Relaxed structures from a DFT study of one K atom on free-standing monolayer 1H-MoTe2 with O in place of one Te of the upper face

They can include metastable forms and reference structures, such as a clean host or a free molecule. Learned potentials proposed many of the starting structures, and made any amorphous part.

A slab (KMo21OTe41, net moment 1 μB), relaxed in r2SCAN+rVV10:
64
Lattice="15.928 3.0653 0 -10.6187 12.2614 0 0 0 18" pbc="T T F"
Te 5.304 15.316 6.263
Te -1.784 3.042 6.609
Te 1.789 3.035 6.615
Te 5.325 3.074 6.635
Te 8.849 3.073 6.649
Te 12.389 3.09 6.609
Te -3.546 6.124 6.644
Te 0.004 6.127 6.617
Te 10.601 6.143 6.636
Te -5.307 9.195 6.616
Te -1.768 9.193 6.643
Te 1.776 9.195 6.642
Te 5.305 9.19 6.639
Te -7.082 12.281 6.607
Te -3.541 12.266 6.636
Te -0.009 12.263 6.616
Te 3.551 12.258 6.595
Te 7.054 12.262 6.598
Te 3.544 6.124 6.652
Te 7.078 6.137 6.664
Te 8.835 9.206 6.651
Mo 1.584 0.896 8.299
Mo 14.336 3.974 8.298
Mo 5.3 13.471 8.292
Mo 5.309 1.04 8.424
Mo 0.001 4.061 8.384
Mo 3.556 4.066 8.431
Mo 10.625 4.111 8.428
Mo -1.761 7.136 8.426
Mo 1.762 7.143 8.433
Mo 12.375 7.13 8.426
Mo -5.319 7.167 8.432
Mo 5.304 7.162 8.45
Mo 8.85 7.167 8.45
Mo -7.1 10.222 8.382
Mo -3.552 10.222 8.425
Mo 0.008 10.231 8.425
Mo 3.556 10.235 8.424
Mo 7.05 10.243 8.428
Mo -1.766 13.283 8.431
Mo 1.785 13.29 8.382
Mo 7.081 4.086 8.45
O 5.302 15.312 9.246
Te 1.725 2.945 10.148
Te 12.499 3.078 10.149
Te -7.186 12.271 10.147
Te -1.724 2.954 10.151
Te 5.309 3.056 10.24
Te 8.873 3.064 10.228
Te -3.54 6.12 10.215
Te -0.001 6.086 10.21
Te 3.525 6.11 10.228
Te 7.078 6.137 10.24
Te 10.623 6.134 10.239
Te -5.341 9.219 10.209
Te -1.769 9.194 10.209
Te 1.778 9.207 10.215
Te 5.301 9.214 10.235
Te 8.831 9.231 10.226
Te -3.55 12.263 10.22
Te 0.029 12.28 10.208
Te 3.599 12.358 10.157
Te 7.005 12.368 10.156
K 0.001 0.011 11.737

A slab (KMo21OTe41, net moment 1 μB), relaxed in r2SCAN+rVV10:
64
Lattice="15.928 3.0653 0 -10.6187 12.2614 0 0 0 18" pbc="T T F"
Te 5.342 15.276 6.245
Te -1.849 3.025 6.634
Te 1.744 3.012 6.598
Te 5.276 3.049 6.629
Te 8.799 3.061 6.634
Te 12.366 3.122 6.646
Te -3.58 6.126 6.623
Te -0.035 6.111 6.61
Te 10.551 6.139 6.629
Te -5.323 9.178 6.605
Te -1.791 9.183 6.642
Te 1.752 9.187 6.644
Te 5.277 9.165 6.633
Te -7.083 12.249 6.585
Te 7.053 12.223 6.594
Te -3.56 12.257 6.643
Te -0.024 12.265 6.609
Te 3.541 12.257 6.598
Te 3.501 6.096 6.653
Te 7.034 6.11 6.669
Te 8.814 9.182 6.655
Mo 1.617 0.87 8.289
Mo 14.425 3.921 8.285
Mo 5.324 13.445 8.292
Mo 5.264 1.018 8.423
Mo 3.499 4.022 8.427
Mo -0.026 4.051 8.379
Mo 10.517 4.126 8.437
Mo -1.799 7.117 8.424
Mo 1.723 7.125 8.43
Mo 5.26 7.139 8.45
Mo -5.331 7.163 8.431
Mo 12.283 7.174 8.429
Mo -7.107 10.206 8.378
Mo -3.58 10.205 8.424
Mo -0.018 10.231 8.424
Mo 3.544 10.222 8.422
Mo 7.024 10.209 8.428
Mo -1.779 13.282 8.432
Mo 1.763 13.28 8.379
Mo 7.025 4.047 8.451
Mo 8.806 7.145 8.455
O -10.557 12.195 9.273
Te -1.783 2.937 10.112
Te 1.676 2.915 10.149
Te 12.479 3.106 10.106
Te 3.588 12.356 10.149
Te 5.255 3.03 10.244
Te 8.816 3.048 10.249
Te -3.572 6.127 10.236
Te -0.038 6.068 10.21
Te 3.48 6.079 10.221
Te 7.03 6.108 10.238
Te -5.359 9.205 10.215
Te -1.791 9.183 10.206
Te 1.753 9.196 10.209
Te 5.272 9.191 10.239
Te 8.809 9.213 10.225
Te -7.199 12.239 10.162
Te -3.571 12.252 10.212
Te 0.016 12.28 10.211
Te 7.004 12.333 10.159
Te 10.573 6.135 10.258
K 15.836 3.079 11.755

A slab (KMo21OTe41, net moment 1 μB), relaxed in r2SCAN+rVV10:
64
Lattice="15.928 3.0653 0 -10.6187 12.2614 0 0 0 18" pbc="T T F"
K 5.303 12.935 5.784
Te 0.001 0.132 8.18
Te -1.795 3.123 8.543
Te 1.789 3.121 8.545
Te 5.324 3.108 8.586
Te 8.866 3.098 8.608
Te 12.414 3.128 8.552
Te -3.555 6.176 8.604
Te -0.014 6.175 8.562
Te 3.53 6.158 8.607
Te 7.088 6.155 8.627
Te 10.615 6.168 8.582
Te -5.32 9.234 8.572
Te -1.771 9.24 8.608
Te 1.756 9.208 8.581
Te 5.308 9.178 8.581
Te 8.854 9.21 8.591
Te -7.1 12.327 8.552
Te -3.547 12.302 8.601
Te 0.004 12.297 8.571
Te 3.579 12.258 8.632
Te 7.035 12.262 8.631
Mo 1.593 1.013 10.242
Mo 14.338 4.079 10.242
Mo 5.309 13.675 10.239
Mo -0.007 4.114 10.331
Mo -7.091 10.282 10.339
Mo 1.777 13.345 10.339
Mo 5.278 1.077 10.372
Mo -3.549 4.107 10.375
Mo 3.543 4.098 10.378
Mo 7.086 4.101 10.402
Mo 10.662 4.139 10.376
Mo -5.335 7.205 10.391
Mo -1.766 7.177 10.385
Mo 1.735 7.173 10.388
Mo 5.297 7.171 10.405
Mo 8.881 7.187 10.403
Mo 3.543 10.145 10.387
Mo 7.064 10.155 10.389
Mo -3.567 10.253 10.385
Mo 0.022 10.27 10.386
Mo -1.752 13.307 10.388
O 0.001 0.15 11.202
Te -1.725 3.011 12.115
Te 1.716 3.006 12.114
Te 12.546 3.128 12.106
Te -7.227 12.328 12.105
Te 3.648 12.369 12.056
Te 6.965 12.379 12.06
Te 5.3 3.087 12.192
Te 8.896 3.095 12.178
Te -0.016 6.122 12.176
Te 3.51 6.133 12.181
Te -3.546 6.16 12.171
Te 7.089 6.153 12.188
Te 10.646 6.154 12.198
Te -1.772 9.239 12.167
Te 1.76 9.216 12.199
Te 5.304 9.204 12.216
Te 8.847 9.234 12.206
Te -5.364 9.262 12.175
Te -3.565 12.305 12.17
Te 0.049 12.321 12.175

A slab (KMo21OTe41, net moment 1 μB), relaxed in r2SCAN+rVV10:
64
Lattice="15.928 3.0653 0 -10.6187 12.2614 0 0 0 18" pbc="T T F"
K 1.837 13.451 5.841
Te -10.533 12.25 8.127
Te 1.799 3.041 8.496
Te -1.785 3.061 8.537
Te 5.324 3.078 8.528
Te 8.84 3.087 8.53
Te 0.02 6.134 8.519
Te -3.523 6.162 8.525
Te 10.605 6.175 8.54
Te -5.269 9.21 8.513
Te 1.803 9.206 8.545
Te 5.335 9.189 8.537
Te -7.032 12.28 8.483
Te -3.515 12.281 8.547
Te 0.015 12.283 8.538
Te 3.62 12.277 8.529
Te 7.11 12.26 8.496
Te 12.424 3.183 8.584
Te 3.552 6.126 8.555
Te 7.086 6.14 8.571
Te -1.74 9.203 8.551
Te 8.869 9.216 8.561
Mo 1.667 0.9 10.187
Mo 14.5 3.956 10.193
Mo 5.39 13.498 10.195
Mo 5.316 1.046 10.32
Mo -3.575 4.147 10.329
Mo 0.033 4.073 10.284
Mo 3.548 4.052 10.324
Mo 7.075 4.075 10.348
Mo 10.549 4.143 10.339
Mo -1.744 7.145 10.332
Mo -5.274 7.193 10.337
Mo 1.776 7.155 10.333
Mo -7.057 10.24 10.28
Mo -3.524 10.234 10.331
Mo 0.04 10.246 10.33
Mo 3.591 10.236 10.324
Mo 7.075 10.247 10.328
Mo -1.74 13.316 10.335
Mo 1.823 13.314 10.282
Mo 5.312 7.165 10.351
Mo 8.855 7.176 10.357
O -10.494 12.231 11.16
Te -1.725 2.959 12.022
Te 12.54 3.149 12.008
Te 3.659 12.391 12.047
Te 1.734 2.927 12.053
Te 5.3 3.057 12.143
Te 0.02 6.088 12.116
Te 3.531 6.104 12.125
Te 7.082 6.135 12.141
Te -3.516 6.155 12.145
Te -5.313 9.239 12.121
Te -1.736 9.209 12.115
Te 1.81 9.222 12.12
Te 5.327 9.222 12.142
Te 8.859 9.247 12.127
Te -7.158 12.279 12.064
Te -3.528 12.282 12.119
Te 0.072 12.313 12.108
Te 7.049 12.374 12.066
Te 8.858 3.076 12.159
Te 10.634 6.165 12.153

A slab (KMo21OTe41, net moment 1 μB), relaxed in r2SCAN+rVV10:
64
Lattice="15.928 3.0653 0 -10.6187 12.2614 0 0 0 18" pbc="T T F"
Te 1.569 2.905 5.924
K 5.353 15.244 7.086
Te -1.829 3.094 8.214
Te 1.598 9.073 8.248
Te 8.931 9.111 8.229
Te -7.036 12.196 8.217
Te 8.831 3.045 8.323
Te 5.272 3.054 8.335
Te -0.052 6.097 8.3
Te 3.513 6.119 8.32
Te 10.585 6.086 8.341
Te -5.289 9.127 8.331
Te -1.831 9.162 8.312
Te -0.117 12.199 8.285
Te 3.363 12.21 8.288
Te 7.178 12.291 8.339
Te 12.496 3.058 8.416
Te -3.536 6.089 8.361
Te 7.033 6.131 8.362
Te 5.277 9.322 8.43
Te -3.589 12.245 8.361
Te 1.669 2.919 8.607
O -0.035 0.444 10.056
Mo 5.234 1.015 10.136
Mo 7.06 4.047 10.132
Mo -0.247 4.134 10.139
Mo 3.565 4.12 10.146
Mo 10.587 4.065 10.127
Mo 14.269 4.32 10.123
Mo -5.334 7.079 10.135
Mo 1.717 7.084 10.131
Mo 12.374 7.078 10.134
Mo -1.759 7.154 10.136
Mo 5.245 7.176 10.128
Mo 8.837 7.163 10.131
Mo 3.152 10.121 10.119
Mo -3.561 10.159 10.135
Mo -0.08 10.161 10.126
Mo 7.395 10.157 10.127
Mo -6.943 10.274 10.141
Mo 5.258 11.67 10.121
Mo 1.578 13.178 10.12
Mo -1.797 13.267 10.128
Mo 1.96 0.695 10.159
Te 1.665 2.932 11.811
Te 12.505 3.054 11.832
Te 5.273 9.332 11.818
Te 5.283 3.049 11.939
Te 8.838 3.045 11.934
Te -3.534 6.085 11.909
Te 3.514 6.136 11.95
Te 7.031 6.134 11.899
Te 10.585 6.08 11.919
Te -5.289 9.127 11.945
Te -3.581 12.246 11.904
Te 3.37 12.217 11.945
Te 7.154 12.3 11.914
Te -1.834 3.074 12.048
Te -0.046 6.102 11.969
Te 1.607 9.085 12.001
Te 8.921 9.115 12.034
Te -1.824 9.167 11.952
Te -0.107 12.202 11.963
Te -7.02 12.195 12.076

A slab (KMo21OTe41, net moment 1 μB), relaxed in r2SCAN+rVV10:
64
Lattice="15.928 3.0653 0 -10.6187 12.2614 0 0 0 18" pbc="T T F"
K 5.291 13.085 5.78
Te 0.006 0.256 8.012
Te -1.792 3.166 8.422
Te 1.816 3.189 8.431
Te 1.643 9.197 8.424
Te 8.983 9.167 8.432
Te 5.319 3.145 8.51
Te 8.856 3.111 8.535
Te 12.459 3.119 8.533
Te 10.633 6.149 8.512
Te -3.508 6.177 8.503
Te 0 6.199 8.47
Te 3.563 6.245 8.506
Te 7.085 6.21 8.542
Te -5.255 9.208 8.483
Te -1.802 9.252 8.517
Te -7.152 12.333 8.527
Te -3.602 12.323 8.53
Te -0.106 12.285 8.485
Te 3.404 12.313 8.547
Te 7.209 12.302 8.532
Te 5.319 9.397 8.637
Mo 1.552 1.14 10.171
Mo 0.002 4.149 10.227
Mo 14.392 4.197 10.172
Mo 5.254 1.117 10.303
Mo -3.531 4.136 10.289
Mo 10.652 4.134 10.307
Mo 3.554 4.194 10.286
Mo 7.088 4.152 10.322
Mo -5.275 7.168 10.317
Mo -1.753 7.199 10.297
Mo 1.751 7.218 10.297
Mo 5.311 7.248 10.322
Mo 8.891 7.208 10.322
Mo -6.938 10.242 10.309
Mo -0.031 10.248 10.317
Mo 3.193 10.189 10.328
Mo 7.441 10.191 10.331
Mo -3.565 10.256 10.317
Mo 5.313 11.723 10.332
Mo -1.816 13.313 10.323
Mo 1.589 13.292 10.311
O 0.004 0.336 11.006
Te 1.741 3.102 12.04
Te 12.583 3.145 12.012
Te 5.314 9.39 12.026
Te -7.273 12.359 12.016
Te -1.713 3.079 12.051
Te 5.289 3.141 12.104
Te 8.874 3.116 12.107
Te 0.002 6.135 12.077
Te 10.666 6.147 12.107
Te -3.487 6.151 12.105
Te 3.539 6.216 12.103
Te 7.083 6.208 12.108
Te -5.265 9.211 12.149
Te -1.802 9.234 12.107
Te -3.625 12.325 12.106
Te 3.4 12.311 12.129
Te 7.207 12.309 12.14
Te 1.633 9.168 12.206
Te 8.996 9.165 12.22
Te -0.095 12.288 12.153
